Relaxed structures from a DFT study of Se on P's site in free-standing monolayer phosphorene

They can include metastable forms and reference structures, such as a clean host or a free molecule. Learned potentials proposed many of the starting structures, and made any amorphous part.

A slab (P143Se, charge -2, net moment 1 μB), relaxed in r2SCAN+rVV10:
144
Lattice="19.7268 0 0 0 27.5215 0 0 0 18" pbc="T T F"
P 16.347 4.359 7.708
P 11.467 7.33 7.723
P 14.731 7.331 7.726
P 6.522 8.742 7.747
P 9.81 8.778 7.728
P 13.092 8.826 7.705
P 16.413 8.762 7.723
P 1.635 11.865 7.705
P 4.92 11.872 7.704
P 8.201 11.878 7.697
P 11.487 11.88 7.697
P 14.783 11.872 7.692
P 18.075 11.866 7.698
P 3.276 13.338 7.692
P 6.56 13.346 7.69
P 9.845 13.35 7.688
P 13.139 13.343 7.687
P 16.433 13.337 7.688
P 19.72 13.335 7.691
P 8.241 16.448 7.682
P 1.657 16.455 7.682
P 4.949 16.451 7.679
P 11.526 16.453 7.687
P 14.811 16.457 7.69
P 18.096 16.458 7.687
P 0.015 17.926 7.696
P 3.305 17.92 7.686
P 6.599 17.917 7.686
P 9.884 17.921 7.69
P 13.169 17.925 7.699
P 16.454 17.928 7.701
P 1.678 21.025 7.724
P 4.999 20.984 7.7
P 8.278 21.032 7.724
P 11.564 21.061 7.742
P 3.355 22.46 7.739
P 6.621 22.483 7.735
P 8.181 2.703 7.812
P 11.475 2.731 7.793
P 14.783 2.792 7.781
P 6.519 4.155 7.821
P 9.814 4.182 7.78
P 13.107 4.21 7.781
P 1.618 7.257 7.807
P 4.888 7.262 7.783
P 8.178 7.294 7.758
P 18.048 7.27 7.781
P 3.252 8.735 7.76
P 19.705 8.73 7.756
P 14.837 21.071 7.76
P 18.108 21.058 7.754
P 0.042 22.51 7.791
P 9.911 22.515 7.759
P 13.199 22.542 7.785
P 16.478 22.541 7.814
P 1.733 25.517 7.837
P 4.973 25.607 7.845
P 8.266 25.62 7.803
P 11.569 25.634 7.812
P 6.612 27.076 7.848
P 9.909 27.092 7.812
P 13.202 27.126 7.835
P 4.9 2.651 7.886
P 19.703 4.165 7.904
P 14.901 25.719 7.91
P 18.119 25.652 7.949
P 3.319 27.055 7.903
P 17.967 2.816 7.972
P 3.188 4.037 7.952
P 16.543 27.194 8.008
P 1.522 2.591 8.051
P 0.113 26.998 8.088
P 16.357 5.043 9.834
P 11.462 6.525 9.827
P 14.742 6.556 9.824
P 3.268 9.605 9.837
P 6.547 9.606 9.829
P 9.833 9.618 9.818
P 13.112 9.623 9.801
P 16.41 9.599 9.809
P 19.704 9.597 9.831
P 1.621 11.067 9.811
P 4.908 11.076 9.813
P 8.187 11.077 9.804
P 11.471 11.095 9.805
P 14.772 11.075 9.795
P 18.06 11.064 9.801
P 0.004 14.166 9.785
P 3.29 14.17 9.787
P 6.576 14.172 9.787
P 9.861 14.167 9.786
P 13.152 14.163 9.782
P 16.442 14.162 9.782
P 1.647 15.635 9.781
P 4.934 15.638 9.782
P 8.222 15.638 9.784
P 11.51 15.631 9.784
P 14.799 15.629 9.783
P 18.086 15.631 9.782
P 0.029 18.721 9.803
P 3.32 18.714 9.793
P 6.615 18.706 9.795
P 9.898 18.723 9.796
P 13.178 18.725 9.804
P 16.464 18.725 9.807
P 1.679 20.184 9.812
P 4.974 20.172 9.799
P 8.253 20.183 9.812
P 11.539 20.194 9.822
P 14.822 20.193 9.833
P 18.112 20.189 9.829
P 6.632 0.373 9.944
P 9.89 0.42 9.899
P 13.168 0.489 9.888
P 8.238 1.867 9.907
P 11.498 1.914 9.884
P 14.799 1.965 9.896
P 6.545 5.012 9.901
P 9.835 5.042 9.86
P 13.112 5.074 9.858
P 1.613 6.495 9.926
P 4.895 6.47 9.895
P 8.18 6.492 9.862
P 18.019 6.502 9.887
P 0.062 23.246 9.91
P 3.376 23.191 9.857
P 6.638 23.265 9.851
P 9.918 23.307 9.867
P 13.197 23.334 9.895
P 16.463 23.297 9.938
P 1.748 24.667 9.911
P 4.98 24.706 9.911
P 8.26 24.754 9.882
P 11.548 24.793 9.897
P 3.357 0.355 10.018
P 4.984 1.825 9.963
P 3.246 5.008 9.988
P 19.68 5.038 9.962
P 18.142 24.73 9.985
P 14.844 24.805 9.967
P 16.513 0.637 10.065
P 17.915 2.327 10.065
P 1.664 1.769 10.172
Se 0.247 27.496 10.321

A slab (P143Se, charge +1), relaxed in HSE06:
144
Lattice="19.7035 0 0 0 27.4992 0 0 0 18" pbc="T T F"
P 8.212 2.693 7.95
P 11.492 2.693 7.95
P 3.292 4.16 7.95
P 6.573 4.168 7.942
P 9.852 4.165 7.942
P 13.131 4.167 7.942
P 1.642 7.283 7.932
P 4.925 7.275 7.929
P 8.21 7.271 7.926
P 11.494 7.271 7.926
P 14.779 7.274 7.929
P 18.061 7.283 7.932
P 3.287 8.749 7.915
P 6.569 8.742 7.913
P 9.852 8.741 7.913
P 13.135 8.742 7.913
P 16.417 8.748 7.915
P 0 8.751 7.915
P 1.643 11.866 7.902
P 4.927 11.865 7.901
P 8.21 11.863 7.899
P 11.493 11.863 7.899
P 14.777 11.865 7.901
P 18.061 11.866 7.902
P 0 13.335 7.898
P 3.285 13.335 7.898
P 6.569 13.334 7.896
P 9.852 13.333 7.896
P 13.134 13.334 7.896
P 16.418 13.335 7.898
P 1.643 16.454 7.898
P 4.928 16.455 7.898
P 8.211 16.457 7.899
P 11.492 16.457 7.899
P 14.775 16.455 7.898
P 18.061 16.454 7.898
P 0 17.922 7.91
P 3.286 17.923 7.908
P 6.569 17.926 7.907
P 9.852 17.928 7.906
P 13.135 17.926 7.907
P 16.418 17.923 7.908
P 1.645 21.036 7.917
P 4.93 21.042 7.922
P 8.21 21.049 7.925
P 11.494 21.049 7.925
P 14.773 21.042 7.922
P 18.058 21.036 7.917
P 0 22.5 7.948
P 3.285 22.508 7.943
P 6.568 22.518 7.937
P 9.852 22.519 7.937
P 13.136 22.518 7.937
P 16.418 22.508 7.943
P 8.211 25.622 7.948
P 11.493 25.621 7.948
P 0 27.015 7.89
P 3.28 27.095 7.947
P 16.424 27.095 7.947
P 1.637 2.703 7.971
P 4.936 2.692 7.952
P 14.769 2.692 7.952
P 18.067 2.703 7.971
P 0 4.179 7.954
P 16.412 4.159 7.95
P 1.658 25.596 7.955
P 4.927 25.627 7.956
P 14.777 25.627 7.956
P 18.046 25.596 7.955
P 6.571 27.096 7.958
P 9.852 27.094 7.951
P 13.133 27.096 7.959
P 3.31 0.414 10.033
P 6.583 0.405 10.042
P 9.852 0.408 10.034
P 13.121 0.405 10.043
P 16.394 0.414 10.033
P 4.949 1.884 10.037
P 8.217 1.884 10.034
P 11.488 1.884 10.034
P 14.755 1.884 10.038
P 0 5.02 10.021
P 3.286 5.008 10.022
P 6.57 4.995 10.018
P 9.852 4.993 10.018
P 13.134 4.995 10.019
P 16.418 5.008 10.023
P 1.648 6.481 10.017
P 4.932 6.47 10.014
P 8.212 6.466 10.012
P 11.492 6.466 10.012
P 14.772 6.47 10.014
P 18.056 6.481 10.017
P 0 9.585 9.987
P 3.285 9.583 9.987
P 6.568 9.578 9.986
P 9.852 9.576 9.986
P 13.136 9.578 9.986
P 16.419 9.583 9.987
P 8.211 11.046 9.98
P 11.493 11.046 9.98
P 1.643 11.053 9.983
P 4.929 11.05 9.981
P 14.775 11.05 9.981
P 18.06 11.053 9.983
P 0 14.159 9.974
P 3.285 14.159 9.974
P 6.57 14.158 9.973
P 9.852 14.158 9.973
P 13.134 14.158 9.973
P 16.418 14.159 9.974
P 1.643 15.627 9.973
P 4.928 15.627 9.974
P 8.211 15.628 9.974
P 11.493 15.628 9.974
P 14.776 15.627 9.974
P 18.061 15.627 9.973
P 0 18.734 9.991
P 3.287 18.734 9.99
P 6.57 18.738 9.989
P 9.852 18.742 9.988
P 13.133 18.738 9.989
P 16.417 18.734 9.99
P 1.643 20.201 9.989
P 4.927 20.205 9.994
P 8.21 20.211 9.997
P 11.494 20.211 9.997
P 14.776 20.205 9.994
P 18.06 20.201 9.989
P 0 23.293 10.034
P 3.296 23.308 10.029
P 6.57 23.327 10.021
P 9.852 23.325 10.021
P 13.134 23.326 10.021
P 16.408 23.308 10.029
P 1.641 24.759 10.028
P 4.925 24.794 10.032
P 8.211 24.798 10.025
P 11.493 24.798 10.025
P 14.779 24.794 10.032
P 18.063 24.759 10.028
Se 0 0.448 10.11
P 1.75 1.98 10.08
P 17.954 1.979 10.08

A slab (P143Se, net moment 1 μB), relaxed in HSE06:
144
Lattice="19.7035 0 0 0 27.4992 0 0 0 18" pbc="T T F"
P 0 26.88 7.565
P 6.568 8.745 7.947
P 9.852 8.743 7.948
P 13.136 8.745 7.947
P 1.642 11.866 7.933
P 4.926 11.867 7.929
P 8.21 11.867 7.928
P 11.494 11.867 7.928
P 14.778 11.867 7.929
P 18.062 11.866 7.933
P 0 13.336 7.925
P 3.284 13.336 7.924
P 6.568 13.337 7.923
P 9.852 13.337 7.922
P 13.136 13.337 7.923
P 16.42 13.336 7.924
P 1.643 16.454 7.919
P 4.927 16.455 7.92
P 8.211 16.456 7.921
P 11.493 16.456 7.921
P 14.777 16.455 7.92
P 18.061 16.454 7.919
P 0 17.922 7.917
P 3.285 17.923 7.918
P 6.569 17.925 7.922
P 9.852 17.926 7.922
P 13.135 17.925 7.922
P 16.419 17.923 7.919
P 1.649 21.036 7.911
P 4.928 21.039 7.928
P 8.209 21.045 7.927
P 11.495 21.045 7.928
P 14.777 21.039 7.928
P 18.055 21.036 7.912
P 0 22.498 7.916
P 3.288 22.509 7.925
P 6.565 22.513 7.929
P 9.852 22.513 7.931
P 13.139 22.513 7.929
P 16.416 22.509 7.926
P 1.677 25.535 7.852
P 18.027 25.535 7.852
P 8.207 25.633 7.943
P 11.497 25.633 7.944
P 4.911 25.663 7.949
P 4.922 2.688 8.011
P 8.207 2.699 7.994
P 11.496 2.699 7.994
P 14.782 2.688 8.01
P 3.268 4.142 8.024
P 16.435 4.142 8.023
P 6.559 4.162 7.997
P 9.852 4.167 7.989
P 13.144 4.162 7.997
P 1.64 7.274 7.98
P 4.925 7.276 7.965
P 8.209 7.274 7.963
P 11.495 7.274 7.962
P 14.779 7.276 7.965
P 18.064 7.274 7.98
P 0 8.745 7.961
P 3.282 8.744 7.955
P 16.422 8.744 7.955
P 14.793 25.663 7.95
P 3.237 27.101 7.953
P 6.569 27.11 7.968
P 9.852 27.101 7.962
P 13.135 27.111 7.968
P 16.467 27.102 7.955
P 1.621 2.672 8.104
P 18.082 2.673 8.103
P 0 4.16 8.057
P 8.211 6.471 10.048
P 11.493 6.471 10.048
P 0 9.59 10.029
P 3.285 9.587 10.024
P 6.569 9.585 10.017
P 9.852 9.584 10.018
P 13.135 9.585 10.017
P 16.418 9.588 10.024
P 1.644 11.057 10.015
P 4.928 11.055 10.01
P 8.211 11.053 10.008
P 11.493 11.053 10.008
P 14.776 11.055 10.01
P 18.06 11.057 10.015
P 0 14.165 10
P 3.284 14.164 9.999
P 6.569 14.163 9.998
P 9.852 14.162 9.998
P 13.135 14.163 9.998
P 16.42 14.164 9.999
P 1.642 15.633 9.997
P 4.927 15.632 9.997
P 8.211 15.632 9.997
P 11.493 15.632 9.997
P 14.777 15.632 9.997
P 18.061 15.633 9.997
P 0 18.746 9.993
P 3.283 18.746 9.995
P 6.569 18.744 10
P 9.852 18.748 9.999
P 13.135 18.744 10.001
P 16.421 18.746 9.996
P 1.642 20.215 9.99
P 4.927 20.213 10.002
P 8.209 20.216 10.002
P 11.495 20.216 10.002
P 14.777 20.213 10.002
P 18.062 20.215 9.99
P 0 23.311 9.996
P 3.277 23.333 10.003
P 6.56 23.335 10.006
P 9.852 23.328 10.01
P 13.144 23.335 10.007
P 16.427 23.333 10.004
P 1.623 24.792 9.96
P 4.917 24.804 10.012
P 8.209 24.797 10.014
P 11.495 24.797 10.015
P 14.787 24.804 10.013
P 18.082 24.792 9.96
P 3.267 0.394 10.064
P 6.582 0.387 10.058
P 9.852 0.401 10.05
P 13.122 0.388 10.058
P 16.437 0.397 10.066
P 4.93 1.84 10.078
P 14.773 1.842 10.078
P 8.212 1.87 10.069
P 11.492 1.871 10.069
P 0 5.031 10.111
P 3.29 5.017 10.086
P 6.567 5.004 10.066
P 9.852 5.001 10.06
P 13.136 5.004 10.066
P 16.413 5.016 10.085
P 1.652 6.491 10.073
P 4.932 6.482 10.052
P 14.772 6.481 10.052
P 18.051 6.489 10.072
P 1.761 2.01 10.232
P 17.943 2.013 10.233
Se 0 0.563 10.435

A slab (P143Se, charge -1), relaxed in HSE06:
144
Lattice="19.7035 0 0 0 27.4992 0 0 0 18" pbc="T T F"
P -0.001 26.919 7.438
P 1.636 25.533 7.738
P 18.067 25.532 7.737
P 1.64 11.865 7.849
P 4.923 11.867 7.845
P 8.209 11.867 7.843
P 11.495 11.867 7.843
P 14.781 11.867 7.846
P 18.064 11.865 7.849
P 0 13.336 7.841
P 3.28 13.336 7.84
P 6.566 13.336 7.839
P 9.852 13.335 7.839
P 13.138 13.336 7.84
P 16.424 13.336 7.841
P 1.64 16.462 7.839
P 4.921 16.462 7.841
P 8.208 16.459 7.84
P 11.496 16.459 7.84
P 14.783 16.462 7.841
P 18.064 16.462 7.839
P 0 17.933 7.824
P 3.28 17.932 7.834
P 6.565 17.927 7.84
P 9.852 17.926 7.84
P 13.139 17.927 7.841
P 16.423 17.932 7.835
P 1.643 21.048 7.826
P 4.911 21.048 7.847
P 8.204 21.043 7.844
P 11.5 21.043 7.844
P 14.792 21.047 7.848
P 18.061 21.048 7.826
P 0 22.511 7.786
P 3.276 22.525 7.823
P 6.558 22.51 7.841
P 9.852 22.506 7.842
P 13.145 22.51 7.841
P 16.428 22.525 7.824
P 4.915 2.671 7.937
P 8.204 2.693 7.911
P 11.5 2.693 7.911
P 14.79 2.671 7.937
P 6.55 4.149 7.918
P 13.154 4.149 7.919
P 9.852 4.158 7.907
P 1.638 7.258 7.898
P 4.923 7.268 7.877
P 8.208 7.27 7.875
P 11.496 7.27 7.875
P 14.781 7.268 7.878
P 18.065 7.258 7.899
P 0 8.73 7.88
P 3.276 8.733 7.872
P 6.565 8.739 7.861
P 9.852 8.738 7.861
P 13.139 8.739 7.861
P 16.428 8.732 7.873
P 8.203 25.632 7.85
P 11.5 25.632 7.85
P 4.891 25.668 7.856
P 14.812 25.667 7.856
P 3.206 27.093 7.862
P 6.56 27.103 7.88
P 9.852 27.096 7.872
P 13.143 27.103 7.88
P 16.498 27.092 7.862
P 1.604 2.632 8.029
P 18.1 2.632 8.029
P 0 4.134 7.979
P 3.25 4.11 7.957
P 16.454 4.11 7.957
P 0 9.583 9.948
P 3.284 9.582 9.94
P 6.567 9.581 9.93
P 9.852 9.581 9.929
P 13.137 9.581 9.931
P 16.42 9.582 9.941
P 4.925 11.05 9.925
P 8.209 11.049 9.921
P 11.494 11.048 9.921
P 14.779 11.05 9.925
P 1.642 11.051 9.932
P 18.062 11.051 9.932
P 0 14.169 9.917
P 3.281 14.168 9.916
P 6.565 14.165 9.914
P 9.852 14.163 9.913
P 13.138 14.165 9.914
P 16.423 14.168 9.916
P 1.641 15.638 9.92
P 4.924 15.635 9.917
P 8.209 15.632 9.914
P 11.494 15.632 9.914
P 14.78 15.635 9.917
P 18.063 15.638 9.92
P 6.563 18.75 9.917
P 13.141 18.75 9.917
P 0 18.762 9.907
P 3.274 18.759 9.914
P 9.852 18.751 9.916
P 16.43 18.759 9.914
P 1.637 20.233 9.92
P 4.922 20.221 9.922
P 8.207 20.217 9.918
P 11.497 20.217 9.918
P 14.782 20.221 9.923
P 18.066 20.233 9.92
P 0 23.335 9.89
P 3.256 23.345 9.91
P 6.551 23.34 9.913
P 9.852 23.328 9.915
P 13.152 23.34 9.913
P 16.448 23.345 9.91
P 1.613 24.821 9.886
P 4.905 24.805 9.914
P 8.206 24.794 9.918
P 11.498 24.794 9.918
P 14.799 24.805 9.915
P 18.091 24.82 9.885
P 3.249 0.375 9.976
P 6.58 0.374 9.97
P 9.852 0.394 9.959
P 13.124 0.374 9.97
P 16.456 0.375 9.976
P 4.921 1.815 10
P 14.783 1.815 10
P 8.209 1.859 9.982
P 11.496 1.859 9.982
P 0 5.013 10.037
P 3.291 5.002 10.014
P 6.565 4.999 9.983
P 9.852 4.998 9.974
P 13.139 4.998 9.983
P 16.414 5.001 10.014
P 1.651 6.473 9.994
P 4.927 6.472 9.963
P 8.209 6.466 9.959
P 11.495 6.466 9.959
P 14.778 6.471 9.963
P 18.053 6.473 9.995
P 1.772 2.017 10.177
P 17.933 2.016 10.177
Se 0.001 0.629 10.562

A slab (P143Se, charge +1), relaxed in rev-vdW-DF2:
144
Lattice="19.8523 0 0 0 27.2467 0 0 0 18" pbc="T T F"
P 9.926 13.228 7.849
P 13.233 13.23 7.849
P 1.656 16.284 7.843
P 4.966 16.285 7.845
P 8.273 16.288 7.844
P 11.579 16.288 7.843
P 14.886 16.285 7.842
P 18.197 16.284 7.842
P 9.926 17.784 7.849
P 13.233 17.782 7.848
P 0.002 26.777 7.843
P 4.972 2.647 7.899
P 8.273 2.65 7.891
P 11.579 2.65 7.892
P 14.881 2.648 7.896
P 1.647 2.653 7.931
P 18.206 2.654 7.929
P 3.314 4.136 7.894
P 6.621 4.148 7.882
P 9.926 4.146 7.883
P 13.23 4.149 7.882
P 16.539 4.137 7.894
P 0.001 4.157 7.901
P 1.655 7.198 7.886
P 4.961 7.19 7.88
P 8.272 7.187 7.875
P 11.58 7.187 7.875
P 14.892 7.19 7.879
P 18.197 7.198 7.885
P 0 8.691 7.868
P 3.311 8.689 7.867
P 6.618 8.681 7.865
P 9.926 8.682 7.864
P 13.234 8.681 7.864
P 16.542 8.689 7.866
P 1.655 11.737 7.862
P 4.965 11.736 7.859
P 8.272 11.734 7.856
P 11.58 11.734 7.855
P 14.888 11.736 7.858
P 18.197 11.737 7.861
P 0 13.231 7.854
P 3.31 13.23 7.854
P 6.619 13.23 7.851
P 16.542 13.23 7.852
P 0 17.777 7.857
P 3.311 17.778 7.855
P 6.619 17.782 7.851
P 16.542 17.778 7.851
P 1.658 20.832 7.861
P 4.967 20.838 7.869
P 8.271 20.844 7.87
P 11.581 20.844 7.868
P 14.886 20.838 7.866
P 18.195 20.832 7.859
P 0 22.319 7.91
P 3.309 22.328 7.903
P 6.616 22.338 7.89
P 9.926 22.338 7.887
P 13.236 22.338 7.888
P 16.543 22.327 7.899
P 1.667 25.342 7.906
P 18.187 25.341 7.902
P 4.961 25.374 7.907
P 8.271 25.366 7.897
P 11.581 25.366 7.897
P 14.891 25.374 7.905
P 3.302 26.867 7.903
P 6.619 26.865 7.908
P 9.926 26.862 7.896
P 13.232 26.865 7.907
P 16.551 26.867 7.9
P 3.335 0.398 10.038
P 6.635 0.384 10.038
P 9.926 0.388 10.025
P 13.217 0.384 10.037
P 16.517 0.398 10.034
P 4.99 1.888 10.034
P 8.279 1.887 10.025
P 11.573 1.887 10.025
P 14.862 1.888 10.031
P 3.312 4.943 10.016
P 6.62 4.929 10.008
P 9.926 4.926 10.008
P 13.233 4.929 10.007
P 16.541 4.942 10.016
P -0.001 4.955 10.016
P 1.66 6.44 10.018
P 4.97 6.43 10.011
P 8.274 6.423 10.006
P 11.578 6.423 10.006
P 14.883 6.429 10.01
P 18.191 6.439 10.017
P 0 9.477 9.988
P 3.31 9.475 9.989
P 6.618 9.469 9.987
P 9.926 9.468 9.986
P 13.234 9.47 9.986
P 16.542 9.476 9.988
P 1.656 10.969 9.989
P 4.967 10.967 9.987
P 8.273 10.963 9.984
P 11.58 10.963 9.983
P 14.886 10.967 9.986
P 18.196 10.969 9.988
P 0 14.015 9.975
P 3.311 14.015 9.975
P 6.62 14.014 9.973
P 9.927 14.014 9.972
P 13.233 14.014 9.971
P 16.541 14.015 9.973
P 1.655 15.507 9.967
P 4.966 15.508 9.97
P 8.273 15.508 9.969
P 11.579 15.508 9.968
P 14.887 15.508 9.967
P 18.197 15.507 9.966
P -0.001 18.545 9.984
P 3.312 18.544 9.983
P 6.621 18.549 9.981
P 13.232 18.549 9.978
P 16.54 18.544 9.98
P 9.927 18.553 9.978
P 1.656 20.034 9.978
P 4.965 20.04 9.987
P 8.272 20.046 9.988
P 11.581 20.046 9.986
P 14.888 20.04 9.984
P 18.196 20.034 9.977
P -0.001 23.06 10.045
P 3.32 23.076 10.039
P 6.62 23.096 10.025
P 9.926 23.094 10.021
P 13.234 23.096 10.022
P 16.532 23.077 10.035
P 1.652 24.549 10.03
P 4.962 24.589 10.033
P 8.274 24.592 10.025
P 11.579 24.591 10.024
P 14.891 24.589 10.031
P 18.2 24.551 10.027
P 1.774 1.997 10.09
P 18.078 1.998 10.087
Se -0.001 0.442 10.158

A slab (P143Se, net moment 1 μB), relaxed in rev-vdW-DF2:
144
Lattice="19.8523 0 0 0 27.2467 0 0 0 18" pbc="T T F"
P 0 26.698 7.577
P 1.658 20.834 7.849
P 18.194 20.834 7.849
P 1.668 25.306 7.814
P 18.184 25.306 7.813
P 8.269 2.654 7.946
P 11.583 2.654 7.946
P 9.926 4.146 7.945
P 1.652 7.182 7.937
P 4.96 7.184 7.923
P 8.27 7.183 7.922
P 11.582 7.183 7.922
P 14.892 7.184 7.922
P 18.201 7.182 7.936
P 0 8.677 7.918
P 3.305 8.677 7.913
P 6.616 8.678 7.905
P 9.926 8.676 7.906
P 13.236 8.678 7.904
P 16.548 8.677 7.912
P 1.654 11.733 7.883
P 4.962 11.733 7.881
P 8.272 11.733 7.88
P 11.581 11.733 7.879
P 14.89 11.734 7.881
P 18.199 11.733 7.883
P 0 13.227 7.872
P 3.307 13.227 7.872
P 6.617 13.227 7.871
P 9.926 13.227 7.87
P 13.235 13.227 7.87
P 16.545 13.227 7.871
P 1.654 16.283 7.856
P 4.963 16.283 7.859
P 8.272 16.285 7.861
P 11.58 16.285 7.861
P 14.889 16.283 7.859
P 18.198 16.283 7.856
P 0 17.776 7.852
P 3.309 17.777 7.856
P 6.617 17.778 7.86
P 9.926 17.779 7.86
P 13.235 17.778 7.86
P 16.544 17.777 7.855
P 4.96 20.833 7.869
P 8.269 20.835 7.867
P 11.583 20.835 7.867
P 14.892 20.833 7.869
P 0 22.322 7.863
P 3.309 22.329 7.87
P 6.613 22.329 7.873
P 9.926 22.326 7.874
P 13.24 22.328 7.873
P 16.543 22.329 7.87
P 4.947 25.404 7.896
P 8.269 25.376 7.891
P 11.583 25.376 7.891
P 14.905 25.404 7.895
P 3.266 26.875 7.9
P 6.618 26.877 7.918
P 9.926 26.87 7.91
P 13.234 26.877 7.917
P 16.586 26.875 7.9
P 1.63 2.619 8.043
P 4.96 2.64 7.961
P 14.893 2.641 7.96
P 18.222 2.619 8.042
P 0 4.133 8.001
P 3.29 4.113 7.98
P 6.609 4.142 7.951
P 13.243 4.142 7.95
P 16.562 4.113 7.98
P 9.926 0.373 10.047
P 0 9.482 10.034
P 3.309 9.48 10.03
P 6.617 9.477 10.022
P 9.926 9.476 10.022
P 13.236 9.477 10.022
P 16.543 9.48 10.029
P 1.655 10.974 10.016
P 4.964 10.972 10.012
P 8.272 10.969 10.01
P 11.581 10.969 10.01
P 14.888 10.972 10.012
P 18.197 10.974 10.016
P 0 14.019 9.993
P 3.307 14.018 9.993
P 6.617 14.017 9.991
P 9.926 14.016 9.991
P 13.235 14.017 9.991
P 16.545 14.018 9.992
P 1.654 15.512 9.985
P 4.963 15.51 9.986
P 8.272 15.509 9.987
P 11.58 15.509 9.986
P 14.89 15.51 9.986
P 18.199 15.512 9.985
P 0 18.558 9.979
P 3.305 18.556 9.982
P 6.617 18.553 9.986
P 9.926 18.557 9.985
P 13.236 18.553 9.986
P 16.547 18.556 9.981
P 4.962 20.046 9.99
P 8.27 20.048 9.989
P 11.583 20.048 9.988
P 14.89 20.046 9.99
P 1.653 20.05 9.978
P 18.199 20.05 9.977
P 0 23.085 9.999
P 3.299 23.099 10.002
P 6.609 23.099 10.001
P 9.926 23.089 10.002
P 13.244 23.099 10
P 16.553 23.099 10.002
P 1.636 24.586 9.97
P 4.954 24.593 10.009
P 8.271 24.584 10.01
P 11.581 24.584 10.01
P 14.899 24.593 10.009
P 18.217 24.586 9.969
P 3.299 0.362 10.06
P 6.633 0.359 10.056
P 13.22 0.359 10.055
P 16.553 0.362 10.059
P 4.97 1.838 10.077
P 14.882 1.838 10.076
P 8.274 1.867 10.067
P 11.578 1.867 10.067
P 3.314 4.944 10.095
P 6.616 4.933 10.07
P 9.926 4.931 10.066
P 13.237 4.933 10.069
P 16.538 4.945 10.094
P 0 4.955 10.111
P 1.663 6.44 10.078
P 4.967 6.434 10.057
P 8.272 6.426 10.055
P 11.58 6.426 10.055
P 14.886 6.435 10.056
P 18.19 6.44 10.077
P 1.769 1.993 10.215
P 18.083 1.993 10.214
Se 0 0.5 10.423

A slab (P143Se, charge -1), relaxed in rev-vdW-DF2:
144
Lattice="19.8523 0 0 0 27.2467 0 0 0 18" pbc="T T F"
P 0 26.72 7.495
P 0 13.227 7.847
P 3.302 13.226 7.849
P 16.55 13.225 7.849
P 1.65 16.287 7.841
P 4.955 16.288 7.844
P 8.269 16.287 7.843
P 11.583 16.287 7.843
P 14.898 16.288 7.844
P 18.202 16.287 7.841
P 0 17.782 7.814
P 3.302 17.782 7.827
P 6.612 17.779 7.838
P 9.926 17.779 7.841
P 13.241 17.779 7.838
P 16.551 17.782 7.827
P 1.65 20.839 7.828
P 4.944 20.841 7.846
P 8.264 20.835 7.839
P 11.588 20.835 7.839
P 14.908 20.841 7.846
P 18.202 20.839 7.828
P 0 22.327 7.789
P 3.294 22.339 7.82
P 6.605 22.327 7.843
P 9.926 22.323 7.84
P 13.247 22.327 7.843
P 16.558 22.339 7.82
P 1.642 25.307 7.778
P 18.211 25.307 7.778
P 4.952 2.626 7.944
P 14.9 2.627 7.944
P 8.267 2.65 7.92
P 11.585 2.65 7.921
P 6.6 4.131 7.931
P 9.926 4.142 7.923
P 13.252 4.131 7.932
P 1.648 7.169 7.914
P 4.955 7.178 7.9
P 8.268 7.179 7.901
P 11.584 7.179 7.901
P 14.897 7.177 7.9
P 18.204 7.169 7.915
P 0 8.666 7.899
P 3.297 8.667 7.893
P 6.612 8.671 7.885
P 9.926 8.669 7.886
P 13.241 8.671 7.886
P 16.555 8.667 7.893
P 1.65 11.731 7.864
P 4.957 11.733 7.863
P 8.269 11.733 7.863
P 11.583 11.733 7.863
P 14.895 11.733 7.864
P 18.202 11.731 7.864
P 6.613 13.226 7.852
P 9.926 13.225 7.854
P 13.239 13.226 7.852
P 4.935 25.409 7.858
P 8.267 25.376 7.856
P 11.585 25.375 7.856
P 14.917 25.409 7.858
P 3.246 26.873 7.863
P 6.613 26.873 7.885
P 9.926 26.867 7.879
P 13.239 26.873 7.885
P 16.606 26.873 7.863
P 1.616 2.583 8.019
P 18.236 2.584 8.018
P 0 4.108 7.982
P 3.273 4.085 7.966
P 16.579 4.085 7.967
P 3.288 0.341 10.029
P 6.631 0.348 10.026
P 13.221 0.348 10.026
P 16.564 0.341 10.029
P 9.926 0.367 10.017
P 8.271 1.857 10.039
P 11.581 1.857 10.039
P 6.612 4.926 10.049
P 9.926 4.926 10.044
P 13.24 4.926 10.049
P 4.959 6.422 10.034
P 8.269 6.418 10.033
P 11.583 6.418 10.033
P 14.894 6.422 10.034
P 0 9.475 10.022
P 3.305 9.474 10.014
P 6.612 9.472 10.003
P 9.926 9.472 10.002
P 13.24 9.472 10.004
P 16.547 9.474 10.014
P 1.653 10.968 10.004
P 4.959 10.966 9.996
P 8.269 10.963 9.991
P 11.583 10.963 9.991
P 14.893 10.966 9.996
P 18.2 10.968 10.004
P 0 14.021 9.976
P 3.302 14.021 9.975
P 6.612 14.019 9.973
P 9.926 14.019 9.973
P 13.24 14.019 9.973
P 16.55 14.021 9.975
P 1.651 15.515 9.98
P 4.957 15.512 9.973
P 8.269 15.51 9.969
P 11.583 15.51 9.969
P 14.895 15.512 9.973
P 18.202 15.515 9.98
P 0 18.568 9.954
P 3.297 18.566 9.959
P 6.609 18.561 9.962
P 9.926 18.564 9.962
P 13.243 18.561 9.962
P 16.556 18.566 9.959
P 1.648 20.062 9.977
P 4.954 20.055 9.971
P 8.267 20.053 9.961
P 11.586 20.053 9.962
P 14.898 20.055 9.971
P 18.205 20.062 9.977
P 0 23.097 9.954
P 3.282 23.11 9.962
P 6.601 23.105 9.965
P 9.926 23.09 9.966
P 13.252 23.105 9.965
P 16.57 23.111 9.962
P 1.624 24.603 9.965
P 4.942 24.596 9.97
P 8.269 24.582 9.973
P 11.583 24.582 9.973
P 14.91 24.597 9.97
P 18.228 24.603 9.964
P 4.962 1.817 10.057
P 14.89 1.817 10.057
P 0 4.936 10.103
P 3.311 4.928 10.082
P 16.542 4.928 10.083
P 1.659 6.423 10.062
P 18.193 6.423 10.063
P 1.767 1.977 10.207
P 18.085 1.978 10.207
Se 0 0.505 10.505
